Relaxed crystal structures

ZrTi4Mo (P-3m1), relaxed in r2SCAN:
{"group": "P-3m1", "cell": {"a": 4.663, "c": 5.71}, "sites": [["Zr", "1a", 0, 0, 0], ["Mo", "1b", 0, 0, 0.5], ["Ti", "2d", "1/3", "2/3", 0.1885], ["Ti", "2d", "1/3", "2/3", 0.6611]]}

Zr2Ti6Tc (P-31m), relaxed in r2SCAN:
{"group": "P-31m", "cell": {"a": 8.078, "c": 2.912}, "sites": [["Tc", "1a", 0, 0, 0], ["Zr", "2c", "1/3", "2/3", 0], ["Ti", "6k", 0.306, 0, 0.3028]]}
